Relaxed structures from a DFT study of Sc at the Σ3 (111)[1-10] symmetric tilt grain boundary in fcc Cu

They can include metastable forms and reference structures, such as a clean host or a free molecule. Learned potentials proposed many of the starting structures, and made any amorphous part.

A periodic cell (Cu143Sc), relaxed in r2SCAN with the first 12 atoms held:
144
Lattice="7.5851 -4.3793 0 7.5851 4.3793 0 0 0 24.7719" pbc="T T T"
Cu 5.057 -2.19 0
Cu 7.585 -2.19 0
Cu 10.113 -2.19 0
Cu 1.264 0 0
Cu 3.793 0 0
Cu 6.321 0 0
Cu 8.849 0 0
Cu 11.378 0 0
Cu 13.906 0 0
Cu 5.057 2.19 0
Cu 7.585 2.19 0
Cu 10.113 2.19 0
Cu 6.314 -2.916 2.06
Cu 8.843 -2.916 2.06
Cu 2.521 -0.726 2.06
Cu 5.051 -0.727 2.062
Cu 7.579 -0.726 2.062
Cu 10.107 -0.726 2.062
Cu 12.636 -0.727 2.062
Cu 3.787 1.464 2.059
Cu 6.315 1.463 2.062
Cu 8.843 1.463 2.059
Cu 11.372 1.463 2.062
Cu 7.579 3.653 2.06
Cu 7.572 -3.642 4.114
Cu 3.778 -1.451 4.114
Cu 6.308 -1.453 4.119
Cu 8.837 -1.456 4.115
Cu 11.367 -1.453 4.119
Cu 2.518 0.737 4.115
Cu 5.045 0.737 4.118
Cu 7.573 0.736 4.119
Cu 10.101 0.736 4.118
Cu 12.63 0.738 4.119
Cu 6.312 2.928 4.115
Cu 8.837 2.925 4.115
Cu 5.03 -2.174 6.17
Cu 7.566 -2.18 6.174
Cu 10.1 -2.18 6.174
Cu 1.248 0.009 6.165
Cu 3.778 0.012 6.173
Cu 6.305 0.009 6.183
Cu 8.833 -0.002 6.171
Cu 11.362 0.01 6.183
Cu 13.889 0.012 6.174
Cu 5.051 2.204 6.171
Cu 7.57 2.196 6.174
Cu 10.096 2.197 6.173
Cu 6.275 -2.893 8.21
Cu 8.828 -2.907 8.219
Cu 2.508 -0.718 8.219
Cu 5.027 -0.713 8.245
Cu 7.564 -0.729 8.247
Cu 10.094 -0.728 8.247
Cu 12.63 -0.712 8.247
Cu 8.829 1.444 8.212
Cu 3.796 1.486 8.212
Cu 6.31 1.476 8.247
Cu 11.348 1.477 8.245
Cu 7.564 3.661 8.219
Cu 7.517 -3.61 10.233
Cu 2.544 0.768 10.235
Cu 8.824 2.887 10.235
Cu 8.823 -1.479 10.325
Cu 3.738 -1.429 10.325
Cu 6.27 -1.437 10.3
Cu 11.377 -1.438 10.302
Cu 7.565 0.72 10.302
Cu 10.082 0.72 10.301
Cu 5.05 0.762 10.301
Cu 12.596 0.763 10.3
Cu 6.324 2.952 10.325
Cu 5.008 -2.161 12.387
Cu 7.495 -2.119 12.387
Cu 10.142 -2.118 12.387
Sc 1.233 0.018 12.386
Cu 3.835 0.043 12.386
Cu 6.29 0.018 12.386
Cu 8.819 -0.003 12.386
Cu 11.347 0.018 12.386
Cu 13.799 0.043 12.387
Cu 7.538 2.13 12.387
Cu 10.098 2.131 12.386
Cu 5.044 2.217 12.386
Cu 8.824 -1.479 14.448
Cu 3.738 -1.428 14.447
Cu 6.325 2.951 14.448
Cu 7.517 -3.61 14.54
Cu 6.271 -1.437 14.472
Cu 11.377 -1.438 14.471
Cu 7.566 0.72 14.471
Cu 10.083 0.719 14.471
Cu 2.545 0.767 14.537
Cu 5.051 0.761 14.471
Cu 12.598 0.762 14.472
Cu 8.825 2.887 14.537
Cu 5.028 -0.713 16.526
Cu 7.564 -0.73 16.526
Cu 10.094 -0.728 16.526
Cu 12.632 -0.712 16.526
Cu 6.31 1.476 16.526
Cu 11.348 1.476 16.526
Cu 6.277 -2.894 16.564
Cu 8.83 -2.907 16.554
Cu 2.509 -0.719 16.553
Cu 8.829 1.443 16.56
Cu 3.797 1.486 16.56
Cu 7.565 3.66 16.554
Cu 5.03 -2.174 18.603
Cu 7.567 -2.18 18.599
Cu 10.1 -2.179 18.599
Cu 1.248 0.009 18.607
Cu 3.777 0.012 18.598
Cu 6.304 0.009 18.59
Cu 8.833 -0.003 18.602
Cu 11.361 0.01 18.59
Cu 13.889 0.011 18.599
Cu 5.051 2.205 18.602
Cu 7.57 2.196 18.599
Cu 10.095 2.197 18.598
Cu 7.572 -3.642 20.658
Cu 3.777 -1.45 20.658
Cu 6.307 -1.452 20.654
Cu 8.837 -1.455 20.658
Cu 11.366 -1.452 20.654
Cu 2.517 0.738 20.657
Cu 5.044 0.738 20.653
Cu 7.573 0.736 20.654
Cu 10.1 0.737 20.653
Cu 12.629 0.738 20.654
Cu 6.311 2.928 20.658
Cu 8.836 2.925 20.657
Cu 6.314 -2.915 22.712
Cu 8.842 -2.916 22.712
Cu 2.52 -0.725 22.712
Cu 5.05 -0.726 22.71
Cu 7.578 -0.725 22.71
Cu 10.106 -0.726 22.71
Cu 12.635 -0.726 22.71
Cu 3.786 1.464 22.713
Cu 6.314 1.464 22.71
Cu 8.842 1.463 22.713
Cu 11.371 1.464 22.71
Cu 7.579 3.654 22.712

A periodic cell (Cu143Sc), relaxed in r2SCAN with the first 12 atoms held:
144
Lattice="7.5851 -4.3793 0 7.5851 4.3793 0 0 0 24.7719" pbc="T T T"
Cu 5.057 -2.19 0
Cu 7.585 -2.19 0
Cu 10.113 -2.19 0
Cu 1.264 0 0
Cu 3.793 0 0
Cu 6.321 0 0
Cu 8.849 0 0
Cu 11.378 0 0
Cu 13.906 0 0
Cu 5.057 2.19 0
Cu 7.585 2.19 0
Cu 10.113 2.19 0
Cu 6.314 -2.915 2.063
Cu 8.842 -2.915 2.06
Cu 2.522 -0.727 2.061
Cu 5.048 -0.725 2.058
Cu 7.578 -0.726 2.063
Cu 10.107 -0.729 2.059
Cu 12.636 -0.726 2.063
Cu 3.788 1.464 2.061
Cu 6.315 1.464 2.062
Cu 8.843 1.463 2.063
Cu 11.371 1.463 2.062
Cu 7.581 3.654 2.059
Cu 7.573 -3.64 4.118
Cu 3.78 -1.455 4.118
Cu 8.835 -1.454 4.118
Cu 11.369 -1.453 4.118
Cu 6.299 -1.447 4.113
Cu 2.517 0.736 4.11
Cu 5.046 0.738 4.118
Cu 7.574 0.736 4.123
Cu 10.102 0.725 4.114
Cu 12.63 0.737 4.124
Cu 6.319 2.932 4.114
Cu 8.839 2.924 4.118
Cu 5.033 -2.177 6.187
Cu 7.545 -2.166 6.155
Cu 10.097 -2.18 6.165
Cu 1.248 0.01 6.165
Cu 3.777 0.009 6.164
Cu 6.298 0.015 6.187
Cu 8.832 0 6.188
Cu 11.363 0.001 6.188
Cu 13.897 0.015 6.188
Cu 5.064 2.212 6.156
Cu 7.577 2.202 6.188
Cu 10.097 2.172 6.156
Cu 6.284 -2.895 8.246
Cu 8.787 -2.883 8.184
Cu 2.51 -0.765 8.184
Cu 7.545 -0.711 8.246
Cu 12.642 -0.712 8.247
Cu 11.355 1.45 8.246
Cu 3.814 1.494 8.184
Cu 6.318 1.485 8.246
Cu 8.834 1.45 8.247
Cu 5.017 -0.707 8.262
Cu 10.093 -0.744 8.262
Cu 7.587 3.674 8.262
Cu 7.487 -3.634 10.326
Cu 3.803 -1.509 10.324
Cu 6.296 -1.445 10.326
Cu 8.787 -1.383 10.326
Cu 11.392 -1.382 10.325
Sc 2.503 0.744 10.337
Cu 5.105 0.746 10.324
Cu 7.56 0.744 10.323
Cu 10.089 0.743 10.326
Cu 12.617 0.745 10.323
Cu 6.297 2.934 10.326
Cu 8.789 2.869 10.325
Cu 5.045 -2.182 12.408
Cu 7.576 -2.185 12.4
Cu 6.309 0.007 12.408
Cu 8.82 0.037 12.409
Cu 11.348 0.037 12.407
Cu 13.86 0.007 12.409
Cu 5.006 2.193 12.399
Cu 7.539 2.197 12.407
Cu 10.085 2.232 12.399
Cu 10.083 -2.117 12.472
Cu 1.186 -0.01 12.472
Cu 3.812 -0.011 12.472
Cu 7.55 -3.629 14.497
Cu 3.77 -1.461 14.495
Cu 6.294 -1.444 14.472
Cu 8.814 -1.44 14.497
Cu 11.367 -1.439 14.494
Cu 2.507 0.743 14.484
Cu 7.562 0.743 14.476
Cu 10.09 0.738 14.472
Cu 12.619 0.744 14.476
Cu 5.047 0.75 14.495
Cu 6.302 2.936 14.472
Cu 8.827 2.918 14.494
Cu 6.299 -2.905 16.542
Cu 8.832 -2.909 16.542
Cu 2.511 -0.721 16.541
Cu 5.036 -0.718 16.539
Cu 7.561 -0.718 16.542
Cu 10.096 -0.722 16.541
Cu 12.63 -0.717 16.542
Cu 3.776 1.471 16.541
Cu 6.308 1.474 16.541
Cu 8.832 1.464 16.542
Cu 11.358 1.464 16.541
Cu 7.57 3.661 16.541
Cu 5.039 -2.179 18.598
Cu 7.57 -2.181 18.599
Cu 10.099 -2.181 18.598
Cu 1.25 0.009 18.598
Cu 3.777 0.009 18.598
Cu 6.303 0.01 18.598
Cu 8.834 0.007 18.599
Cu 11.362 0.007 18.598
Cu 13.893 0.01 18.599
Cu 5.042 2.2 18.597
Cu 7.571 2.2 18.598
Cu 10.097 2.198 18.597
Cu 7.574 -3.643 20.656
Cu 3.779 -1.453 20.656
Cu 6.309 -1.453 20.656
Cu 8.838 -1.454 20.656
Cu 11.366 -1.453 20.655
Cu 2.516 0.737 20.655
Cu 5.044 0.738 20.656
Cu 7.573 0.737 20.652
Cu 10.101 0.736 20.657
Cu 12.63 0.737 20.652
Cu 6.309 2.927 20.657
Cu 8.838 2.927 20.656
Cu 6.314 -2.917 22.71
Cu 8.843 -2.916 22.711
Cu 2.521 -0.725 22.711
Cu 5.049 -0.726 22.711
Cu 7.579 -0.725 22.71
Cu 10.107 -0.726 22.712
Cu 12.634 -0.725 22.71
Cu 3.785 1.464 22.711
Cu 6.314 1.463 22.711
Cu 8.842 1.464 22.711
Cu 11.372 1.464 22.712
Cu 7.579 3.653 22.711

A slab (Cu143Sc), relaxed in r2SCAN with the first 12 atoms held:
144
Lattice="7.5851 -4.3793 0 7.5851 4.3793 0 0 0 35.64" pbc="T T F"
Cu 5.057 -2.19 18.85
Cu 7.586 -2.19 18.85
Cu 10.114 -2.19 18.85
Cu 1.265 0 18.85
Cu 3.793 0 18.85
Cu 6.322 0 18.85
Cu 8.85 0 18.85
Cu 11.378 0 18.85
Cu 13.907 0 18.85
Cu 5.057 2.189 18.85
Cu 7.586 2.189 18.85
Cu 10.114 2.189 18.85
Cu 5.054 -2.188 6.481
Cu 7.582 -2.188 6.481
Cu 10.111 -2.188 6.481
Cu 1.262 0.001 6.481
Cu 3.79 0.001 6.481
Cu 6.318 0.001 6.481
Cu 8.847 0.001 6.481
Cu 11.375 0.001 6.481
Cu 13.903 0.001 6.481
Cu 5.054 2.191 6.481
Cu 7.582 2.191 6.481
Cu 10.111 2.191 6.481
Cu 7.581 -3.647 8.523
Cu 3.789 -1.458 8.523
Cu 6.317 -1.458 8.523
Cu 8.846 -1.458 8.523
Cu 11.374 -1.458 8.523
Cu 2.525 0.732 8.523
Cu 5.053 0.732 8.523
Cu 7.581 0.732 8.523
Cu 10.11 0.732 8.523
Cu 12.638 0.732 8.523
Cu 6.317 2.921 8.523
Cu 8.845 2.922 8.523
Cu 6.32 -2.919 10.582
Cu 8.848 -2.919 10.583
Cu 2.528 -0.73 10.583
Cu 5.056 -0.73 10.582
Cu 7.584 -0.73 10.582
Cu 10.113 -0.729 10.583
Cu 12.641 -0.73 10.582
Cu 3.792 1.46 10.583
Cu 6.32 1.46 10.582
Cu 8.848 1.46 10.582
Cu 11.377 1.46 10.582
Cu 7.584 3.65 10.583
Cu 5.055 -2.189 12.648
Cu 7.583 -2.189 12.648
Cu 10.112 -2.189 12.648
Cu 1.263 0.001 12.648
Cu 3.791 0.001 12.648
Cu 6.319 0.001 12.648
Cu 8.848 0.001 12.648
Cu 11.376 0.001 12.648
Cu 13.904 0.001 12.648
Cu 5.055 2.191 12.648
Cu 7.583 2.19 12.648
Cu 10.112 2.19 12.648
Cu 7.582 -3.648 14.714
Cu 3.79 -1.458 14.714
Cu 6.318 -1.458 14.715
Cu 8.847 -1.458 14.714
Cu 11.375 -1.458 14.715
Cu 2.526 0.732 14.714
Cu 5.054 0.731 14.714
Cu 7.582 0.732 14.715
Cu 10.111 0.732 14.715
Cu 12.639 0.731 14.715
Cu 6.318 2.921 14.715
Cu 8.846 2.921 14.715
Cu 6.318 -2.918 16.78
Cu 8.847 -2.918 16.779
Cu 2.525 -0.728 16.779
Cu 5.054 -0.728 16.779
Cu 7.582 -0.728 16.779
Cu 10.11 -0.728 16.779
Cu 12.639 -0.728 16.78
Cu 3.789 1.461 16.779
Cu 6.317 1.461 16.779
Cu 8.846 1.462 16.779
Cu 11.375 1.462 16.779
Cu 7.582 3.651 16.779
Cu 6.324 -2.921 20.919
Cu 8.852 -2.921 20.922
Cu 2.529 -0.728 20.922
Cu 5.058 -0.73 20.92
Cu 7.588 -0.731 20.919
Cu 10.114 -0.73 20.92
Cu 12.641 -0.731 20.919
Cu 3.792 1.459 20.922
Cu 6.32 1.458 20.919
Cu 8.85 1.462 20.919
Cu 11.379 1.462 20.919
Cu 7.586 3.649 20.92
Cu 7.588 -3.65 22.988
Cu 3.792 -1.457 22.988
Cu 6.323 -1.461 22.981
Cu 8.852 -1.462 22.988
Cu 11.377 -1.461 22.987
Cu 2.529 0.73 22.996
Cu 5.055 0.73 22.988
Cu 7.586 0.73 22.981
Cu 10.114 0.732 22.981
Cu 12.643 0.73 22.981
Cu 6.32 2.919 22.981
Cu 8.85 2.922 22.987
Cu 5.057 -2.188 25.042
Cu 6.32 0 25.042
Cu 8.852 -0.003 25.043
Cu 11.379 -0.003 25.043
Cu 13.911 0 25.043
Cu 7.589 2.191 25.043
Cu 7.59 -2.192 25.053
Cu 10.116 -2.193 25.064
Cu 1.269 0 25.064
Cu 3.792 0.001 25.064
Cu 5.056 2.187 25.054
Cu 10.115 2.193 25.054
Cu 6.312 -2.911 27.099
Cu 5.052 -0.726 27.105
Cu 7.574 -0.726 27.099
Cu 10.114 -0.736 27.105
Cu 12.654 -0.727 27.099
Cu 8.854 1.449 27.099
Cu 11.376 1.448 27.099
Cu 6.33 1.468 27.098
Cu 7.591 3.653 27.105
Cu 8.86 -2.925 27.152
Cu 2.529 -0.717 27.153
Cu 3.782 1.454 27.153
Cu 7.525 -3.657 29.146
Cu 3.833 -1.51 29.146
Cu 8.826 -1.403 29.146
Cu 11.404 -1.403 29.149
Cu 5.121 0.721 29.146
Cu 8.814 2.869 29.149
Cu 6.329 -1.464 29.168
Cu 7.588 0.73 29.163
Cu 10.115 0.736 29.168
Cu 12.644 0.729 29.163
Cu 6.317 2.916 29.168
Sc 2.531 0.729 29.693

A slab (Cu143Sc), relaxed in r2SCAN with the first 12 atoms held:
144
Lattice="7.5851 -4.3793 0 7.5851 4.3793 0 0 0 35.64" pbc="T T F"
Cu 5.057 -2.19 18.85
Cu 7.586 -2.19 18.85
Cu 10.114 -2.19 18.85
Cu 1.265 0 18.85
Cu 3.793 0 18.85
Cu 6.322 0 18.85
Cu 8.85 0 18.85
Cu 11.378 0 18.85
Cu 13.907 0 18.85
Cu 5.057 2.189 18.85
Cu 7.586 2.189 18.85
Cu 10.114 2.189 18.85
Cu 1.261 0.047 6.221
Cu 7.541 2.166 6.221
Cu 10.152 2.165 6.221
Cu 5.076 -2.207 6.449
Cu 7.585 -2.163 6.449
Cu 11.4 -0.012 6.449
Cu 5.031 2.172 6.449
Cu 10.107 -2.163 6.451
Cu 3.756 -0.02 6.464
Cu 6.293 -0.011 6.45
Cu 8.847 0.038 6.464
Cu 13.935 -0.019 6.461
Sc 8.846 2.919 8.319
Cu 7.555 -3.585 8.499
Cu 3.858 -1.473 8.5
Cu 6.318 -1.459 8.517
Cu 11.373 -1.46 8.517
Cu 8.845 -1.449 8.505
Cu 5.044 0.724 8.505
Cu 7.538 0.677 8.5
Cu 10.155 0.677 8.5
Cu 12.648 0.724 8.505
Cu 2.549 0.794 8.5
Cu 6.249 2.91 8.499
Cu 6.308 -2.916 10.582
Cu 8.849 -2.938 10.564
Cu 2.549 -0.72 10.595
Cu 5.067 -0.722 10.583
Cu 7.589 -0.743 10.583
Cu 10.111 -0.745 10.583
Cu 12.631 -0.722 10.582
Cu 8.85 1.434 10.594
Cu 3.805 1.46 10.583
Cu 6.335 1.466 10.564
Cu 11.364 1.466 10.563
Cu 7.562 3.661 10.594
Cu 5.049 -2.187 12.643
Cu 7.582 -2.195 12.643
Cu 10.109 -2.194 12.643
Cu 1.261 -0.001 12.647
Cu 6.322 0.003 12.643
Cu 11.37 0.003 12.643
Cu 5.059 2.193 12.642
Cu 7.583 2.191 12.647
Cu 10.109 2.191 12.648
Cu 3.8 0.007 12.66
Cu 8.845 -0.012 12.66
Cu 13.892 0.007 12.661
Cu 7.582 -3.649 14.713
Cu 3.79 -1.459 14.713
Cu 6.319 -1.459 14.713
Cu 8.847 -1.465 14.72
Cu 11.375 -1.46 14.713
Cu 2.526 0.73 14.713
Cu 5.059 0.733 14.72
Cu 7.583 0.73 14.714
Cu 10.11 0.73 14.713
Cu 12.634 0.733 14.719
Cu 6.318 2.92 14.713
Cu 8.847 2.92 14.716
Cu 6.318 -2.919 16.779
Cu 8.846 -2.92 16.781
Cu 2.526 -0.729 16.778
Cu 5.053 -0.73 16.779
Cu 7.582 -0.728 16.779
Cu 10.111 -0.728 16.779
Cu 12.639 -0.729 16.779
Cu 3.789 1.461 16.778
Cu 6.319 1.462 16.781
Cu 8.846 1.46 16.778
Cu 11.373 1.461 16.781
Cu 7.582 3.651 16.779
Cu 6.323 -2.92 20.92
Cu 8.851 -2.921 20.92
Cu 2.53 -0.731 20.92
Cu 5.058 -0.731 20.92
Cu 7.587 -0.731 20.92
Cu 10.115 -0.731 20.92
Cu 12.644 -0.731 20.92
Cu 3.794 1.459 20.92
Cu 6.323 1.459 20.92
Cu 8.851 1.459 20.92
Cu 11.379 1.459 20.92
Cu 7.587 3.648 20.92
Cu 7.587 -3.651 22.986
Cu 3.794 -1.461 22.986
Cu 6.323 -1.461 22.986
Cu 8.851 -1.462 22.985
Cu 11.38 -1.461 22.986
Cu 2.53 0.729 22.985
Cu 5.059 0.728 22.985
Cu 7.587 0.729 22.985
Cu 10.115 0.729 22.986
Cu 12.643 0.729 22.985
Cu 6.322 2.918 22.986
Cu 8.851 2.919 22.986
Cu 5.058 -2.191 25.051
Cu 7.587 -2.19 25.051
Cu 10.115 -2.191 25.051
Cu 1.266 -0.001 25.051
Cu 3.795 -0.001 25.051
Cu 6.322 -0.001 25.051
Cu 8.851 -0.001 25.051
Cu 11.379 -0.001 25.051
Cu 13.907 -0.001 25.051
Cu 5.058 2.188 25.051
Cu 7.587 2.189 25.051
Cu 10.115 2.189 25.051
Cu 6.321 -2.92 27.111
Cu 8.849 -2.92 27.111
Cu 2.528 -0.73 27.11
Cu 5.056 -0.73 27.11
Cu 7.585 -0.73 27.111
Cu 10.113 -0.73 27.11
Cu 12.641 -0.73 27.111
Cu 3.792 1.46 27.11
Cu 6.321 1.46 27.11
Cu 8.849 1.46 27.11
Cu 11.377 1.46 27.111
Cu 7.585 3.65 27.11
Cu 7.587 -3.651 29.153
Cu 3.795 -1.461 29.153
Cu 6.323 -1.461 29.152
Cu 8.851 -1.461 29.153
Cu 11.38 -1.461 29.153
Cu 2.531 0.729 29.153
Cu 5.059 0.729 29.152
Cu 7.588 0.729 29.153
Cu 10.116 0.728 29.152
Cu 12.644 0.729 29.153
Cu 6.323 2.918 29.152
Cu 8.852 2.918 29.152
